Relaxed crystal structures

Mn2GaB2 (R-3m), relaxed in BEEF-vdW:
{"group": "R-3m", "cell": {"a": 2.962, "c": 20.406}, "sites": [["Mn", "6c", 0, 0, 0.4328], ["Ga", "3a", 0, 0, 0], ["B", "6c", 0, 0, 0.1669]]}
